Relaxed structures from a DFT study of the aqueous cleavage of the Al-O bond of Al(OH)F(H2O)-OAl(OH)2(H2O) (a cluster model of Al2O3) by F⁻; 3 further explicit waters

They can include metastable forms and fragments. Learned potentials proposed many of the starting structures.

The reactants' complex (2 Al, 2 F, 13 H and 9 O atoms, charge -1, singlet), relaxed in B3LYP-D4 in a continuum of water:
26
pbc="F F F"
O 1.118 0.685 2.515
Al -0.287 1.11 1.504
O -0.891 2.718 1.798
O -1.542 -0.095 1.694
O 0.269 0.934 -0.206
Al 1.569 -0.121 -0.898
O 1.246 -0.368 -2.602
O 1.543 -1.704 -0.158
F 3.033 0.706 -0.589
F 2.091 -1.487 2.584
O -1.698 1.407 -1.896
O -1.169 -2.235 0.007
O -1.411 -1.208 -2.576
H 1.799 1.358 2.662
H -0.283 3.463 1.705
H -1.941 -0.233 2.563
H 1.668 -0.526 2.567
H 1.29 0.397 -3.191
H 1.802 -1.752 0.781
H -0.185 -2.161 -0.053
H -2.517 1.588 -1.41
H -0.46 1.172 -0.862
H -1.424 -1.613 -1.674
H -1.401 -1.504 0.631
H -1.767 0.46 -2.189
H -0.456 -0.992 -2.707

The products' complex (2 Al, 2 F, 13 H and 9 O atoms, charge -1, singlet), relaxed in B3LYP-D4 in a continuum of water:
26
pbc="F F F"
O 0.516 -0.356 2.842
Al 0.918 0.651 1.465
O -0.686 1.301 0.81
O 1.873 2.041 1.914
O 1.676 -0.292 0.2
Al -1.362 -1.548 -1.483
O 0.011 -2.351 -0.742
O -0.236 3.048 -1.098
F -0.845 -0.525 -2.764
F -2.461 -2.667 -2.155
O 1.319 1.092 -2.145
O -0.362 -2.835 1.977
O -2.138 -0.502 -0.3
H -0.025 0.024 3.548
H -0.578 2.038 0.131
H 2.208 2.609 1.207
H -0.068 -1.967 2.342
H 0.469 -3.049 -1.231
H 0.592 0.549 -2.509
H 0.294 3.808 -0.811
H 1.17 -1.074 -0.113
H 1.543 0.622 -1.299
H 0.402 2.433 -1.551
H -0.245 -2.726 1.007
H -1.297 0.596 0.382
H -2.689 -0.922 0.376

An intermediate (2 Al, 2 F, 13 H and 9 O atoms, charge -1, singlet), relaxed in B3LYP-D4 in a continuum of water:
26
pbc="F F F"
O -2.375 2.026 -1.626
Al -1.063 1.591 -0.553
O -1.205 2.407 0.997
O 0.557 1.851 -1.195
O -1.126 -0.207 -0.3
Al -1.354 -1.505 -1.504
O 0.14 -2.402 -1.589
O 0.823 1.437 2.584
F -2.673 -2.478 -1.042
F -1.746 -0.708 -2.96
O -0.2 -1.062 1.986
O 2.479 0.78 0.423
O 1.87 -1.979 0.408
H -2.488 1.45 -2.396
H -2.063 2.383 1.442
H 0.791 2.744 -1.481
H 1.819 1.161 -0.212
H 0.16 -3.263 -2.03
H 0.591 -1.502 1.598
H 0.086 1.861 2.078
H -0.809 -0.529 0.611
H 0.153 -0.215 2.356
H 1.505 1.264 1.892
H 2.333 -0.19 0.383
H 2.506 -2.704 0.498
H 1.288 -2.209 -0.367

A reactant or product on its own (2 Al, 1 F, 7 H and 6 O atoms, singlet), relaxed in B3LYP-D4 in a continuum of water:
16
pbc="F F F"
O 0.188 0.718 1.629
Al 0.192 -1.062 1.179
O -1.092 -1.933 1.94
O 1.684 -1.847 1.555
O -0.029 -0.816 -0.615
Al -0.517 0.61 -1.654
O 0.521 0.8 -3.027
O -0.513 1.889 -0.435
F -2.091 0.299 -2.218
H -0.22 1.012 2.46
H -2.003 -1.649 1.789
H 2.509 -1.476 1.215
H 0.14 -1.624 -1.13
H 1.46 0.973 -2.879
H -0.104 1.355 0.838
H -0.126 2.751 -0.647

A reactant or product on its own (1 Al, 2 F, 3 H and 2 O atoms, singlet), relaxed in B3LYP-D4 in a continuum of water:
8
pbc="F F F"
O 1.371 0.544 1.033
Al -0.061 -0.299 0.591
O -0.414 0.116 -1.194
F -1.518 0.128 1.336
F 0.182 -1.971 0.672
H 1.366 1.51 1.064
H 0.3 0.151 -1.857
H -1.226 -0.18 -1.645
